Relaxed structures from a DFT study of Mo substituting for Co at the Σ11 (113)[1-10] symmetric tilt grain boundary in fluorite CoSi2

They can include metastable forms and reference structures, such as a clean host or a free molecule. Learned potentials proposed many of the starting structures, and made any amorphous part.

A bicrystal and its third vector (Co59MoSi120), relaxed in r2SCAN:
180
Lattice="9.3966 6.233 0.0006 -5.638 6.233 0.0035 -0.0047 0.0094 24.2366" pbc="T T T"
Si -1.752 3.028 0.037
Si 1.75 2.997 0.039
Si 3.632 9.231 0.039
Si 0.127 9.262 0.041
Si -3.773 4.72 1.104
Si 3.742 4.723 1.104
Si 0.012 4.785 1.133
Si 1.892 11.017 1.138
Si -1.89 6.443 1.389
Si 5.627 6.445 1.381
Si 0.01 0.155 1.492
Si 1.887 6.388 1.495
Co -1.872 4.111 2.032
Co 5.644 4.112 2.03
Co 1.868 4.045 2.054
Co 3.75 10.278 2.055
Si 1.882 1.768 2.294
Si -0.003 8.035 2.293
Si 3.761 8.001 2.294
Si 7.517 8.034 2.292
Si -0.012 3.495 3.295
Si 3.767 3.487 3.272
Si 1.867 9.729 3.296
Si 5.649 9.724 3.278
Co -0.001 1.217 3.487
Co -1.875 7.442 3.461
Co 5.643 7.443 3.455
Co 1.874 7.451 3.488
Si 1.871 5.198 4.044
Si 3.76 11.43 4.048
Si -1.877 5.204 4.056
Si 5.637 5.204 4.052
Si -3.752 6.883 4.739
Si 3.764 6.881 4.728
Si -0.006 6.896 4.757
Si 7.513 6.899 4.753
Co 3.75 4.626 5.239
Co -3.754 4.631 5.253
Co -0.003 4.642 5.267
Co 1.88 10.873 5.263
Si 5.642 8.559 5.548
Si -0.002 2.334 5.558
Si -1.878 8.558 5.555
Si 1.869 8.566 5.556
Si 1.878 4.054 6.436
Si 5.633 4.053 6.418
Si 3.761 10.293 6.43
Si -1.879 4.075 6.456
Co 1.881 1.749 6.745
Co 3.753 7.985 6.729
Co -0.004 8 6.78
Co 7.52 8.008 6.771
Si 3.731 5.74 7.224
Si 7.523 5.75 7.249
Si -3.763 5.742 7.251
Si 0.001 5.742 7.262
Si 1.882 7.414 7.946
Si -0.001 1.206 7.972
Si -1.884 7.439 7.981
Si 5.635 7.444 7.953
Co 5.61 5.194 8.449
Co -1.884 5.21 8.526
Co 1.876 5.171 8.517
Co 3.762 11.418 8.504
Si -1.876 2.916 8.746
Si 1.896 2.865 8.693
Si 3.76 9.103 8.672
Si -0.004 9.133 8.759
Si 1.802 10.818 9.611
Si -3.69 4.634 9.708
Si 3.828 4.596 9.656
Si -0.064 4.653 9.7
Co 0.041 2.388 10.008
Co 1.916 8.515 9.991
Co 5.616 8.58 9.99
Co -1.896 8.533 10.052
Si -0.033 0.082 10.475
Si 1.876 6.279 10.522
Si 5.636 6.251 10.467
Si -1.874 6.165 10.637
Co 1.913 4.031 10.81
Co 3.769 10.208 10.756
Si 1.869 1.57 10.979
Si 3.783 7.8 10.972
Si 0.015 7.931 10.984
Si 7.515 7.997 10.97
Mo 7.498 5.586 12.044
Co 0.073 5.653 12.038
Si 0.093 3.268 12.15
Co -3.824 5.627 12.096
Co 3.768 5.622 12.126
Si 5.558 9.497 12.142
Si 3.668 3.24 12.159
Si 1.939 9.341 12.168
Si 0.02 7.747 13.233
Si 7.501 7.844 13.241
Si 1.853 1.513 13.254
Si 3.761 7.734 13.263
Si -1.882 6.06 13.5
Si 1.893 6.066 13.59
Si 5.624 6.135 13.699
Si 3.742 12.391 13.693
Co 0.003 2.259 14.195
Co -1.881 8.39 14.152
Co 1.89 8.353 14.221
Co 5.609 8.478 14.192
Si -3.781 4.525 14.423
Si -0.008 4.528 14.414
Si 3.768 4.461 14.446
Si 1.861 10.673 14.473
Si -1.895 2.797 15.426
Si 1.899 2.776 15.429
Si -0.005 9.002 15.418
Si 3.74 9.025 15.442
Co 1.881 5.046 15.621
Co -1.891 5.079 15.584
Co 5.613 5.045 15.673
Co 3.754 11.3 15.671
Si -0.014 1.088 16.188
Si -1.885 7.313 16.195
Si 1.872 7.287 16.23
Si 5.63 7.311 16.191
Si -3.754 5.615 16.898
Si -0.012 5.617 16.863
Si 3.744 5.603 16.918
Si 7.5 5.628 16.885
Co 1.874 1.636 17.398
Co -0.011 7.868 17.405
Co 3.751 7.862 17.41
Co 7.505 7.885 17.394
Si 1.877 3.939 17.702
Si 5.621 3.931 17.728
Si -1.892 3.958 17.689
Si 3.755 10.167 17.72
Si -0.01 2.215 18.578
Si -1.889 8.44 18.596
Si 1.869 8.45 18.589
Si 5.631 8.443 18.594
Co -3.76 4.508 18.922
Co -0.01 4.524 18.873
Co 3.741 4.502 18.936
Co 1.872 10.756 18.893
Si -3.774 6.765 19.398
Si -0.003 6.766 19.401
Si 3.744 6.76 19.405
Si 7.515 6.769 19.389
Si -1.879 5.076 20.108
Si 1.858 5.076 20.111
Si 5.633 5.077 20.11
Si 3.748 11.311 20.106
Co -0.008 1.094 20.654
Co -1.887 7.311 20.661
Co 1.868 7.326 20.661
Co 5.631 7.314 20.658
Si -0.017 3.409 20.824
Si 1.863 9.64 20.834
Si 3.752 3.366 20.9
Si 5.636 9.604 20.893
Si 1.94 1.643 21.832
Si 3.82 7.877 21.833
Si 7.43 7.9 21.846
Si -0.09 7.899 21.856
Co 1.836 3.925 22.153
Co -1.862 3.98 22.165
Co 5.654 3.981 22.167
Co 3.719 10.16 22.15
Si 1.891 6.207 22.635
Si 3.774 12.439 22.636
Si -1.901 6.349 22.765
Si 5.617 6.349 22.761
Co -0.015 2.245 22.925
Co 1.866 8.482 22.93
Si -3.774 4.546 23.109
Si 3.74 4.549 23.109
Si -0.011 4.715 23.106
Si 1.87 10.948 23.108
Co -3.842 6.845 24.168
Co 3.672 6.847 24.162
Co 0.049 6.908 24.215
Co 7.567 6.904 24.215

A bicrystal and its third vector (Co29MoSi60), relaxed in r2SCAN:
90
Lattice="7.5173 0 -0.0032 1.8793 6.233 0.0021 -0.0103 0.0114 24.3058" pbc="T T T"
Si 1.747 2.989 0.041
Si 5.759 3.018 0.039
Si 3.739 4.712 1.105
Si 7.526 4.775 1.136
Si 3.742 0.202 1.387
Si 7.522 0.147 1.495
Co 5.64 4.102 2.033
Co 1.865 4.036 2.056
Si 1.878 1.761 2.299
Si 5.632 1.792 2.295
Si 3.763 3.48 3.276
Si 7.502 3.488 3.297
Co 3.758 1.201 3.46
Co 7.51 1.21 3.49
Si 1.872 5.191 4.044
Si 5.636 5.196 4.057
Si 1.881 0.642 4.74
Si 5.629 0.659 4.758
Co 3.75 4.619 5.245
Co 7.517 4.634 5.266
Si 3.759 2.317 5.555
Si 7.51 2.326 5.559
Si 1.875 4.047 6.438
Si 5.633 4.05 6.426
Co 1.873 1.744 6.749
Co 5.64 1.766 6.781
Si 3.728 5.735 7.231
Si 7.517 5.74 7.257
Si 3.756 1.212 7.971
Si 7.513 1.183 7.972
Co 1.871 5.168 8.52
Co 5.606 5.199 8.455
Si 1.885 2.861 8.696
Si 5.642 2.905 8.762
Si 7.443 4.592 9.62
Si 3.82 4.616 9.661
Co 3.742 2.349 10.02
Co 7.564 2.311 10.013
Si 3.75 0.025 10.468
Si 7.488 0.045 10.527
Co 1.927 3.984 10.801
Si 1.897 1.566 11.004
Si 5.632 1.72 10.997
Mo 7.455 5.548 12.065
Si 7.557 3.087 12.204
Si 3.738 3.266 12.183
Co 3.838 5.632 12.15
Si 1.87 1.514 13.303
Si 5.619 1.561 13.282
Si 1.881 6.086 13.68
Si 5.617 6.138 13.76
Co 3.733 2.243 14.231
Co 7.516 2.14 14.274
Si 3.744 4.509 14.509
Si 7.487 4.45 14.521
Si 1.861 2.784 15.495
Si 5.626 2.781 15.484
Co 1.867 5.054 15.715
Co 5.603 5.058 15.736
Si 3.742 1.086 16.249
Si 7.491 1.059 16.28
Si 7.496 5.617 16.944
Si 3.734 5.604 16.988
Co 1.86 1.63 17.467
Co 5.614 1.641 17.464
Si 1.862 3.932 17.78
Si 5.606 3.935 17.79
Si 3.738 2.205 18.66
Si 7.495 2.212 18.65
Co 3.731 4.499 19.008
Co 7.496 4.518 18.954
Si 1.849 0.525 19.465
Si 5.618 0.53 19.46
Si 1.847 5.071 20.182
Si 5.621 5.071 20.178
Co 3.735 1.075 20.726
Co 7.492 1.09 20.724
Si 7.486 3.403 20.898
Si 3.739 3.362 20.97
Si 1.924 1.637 21.902
Si 5.534 1.662 21.917
Co 1.822 3.918 22.224
Co 5.64 3.975 22.237
Si 1.877 6.201 22.701
Si 3.721 0.11 22.83
Co 7.486 2.241 22.996
Si 3.726 4.543 23.18
Si 7.492 4.709 23.177
Co 1.778 0.608 24.232
Co 5.671 0.667 24.283
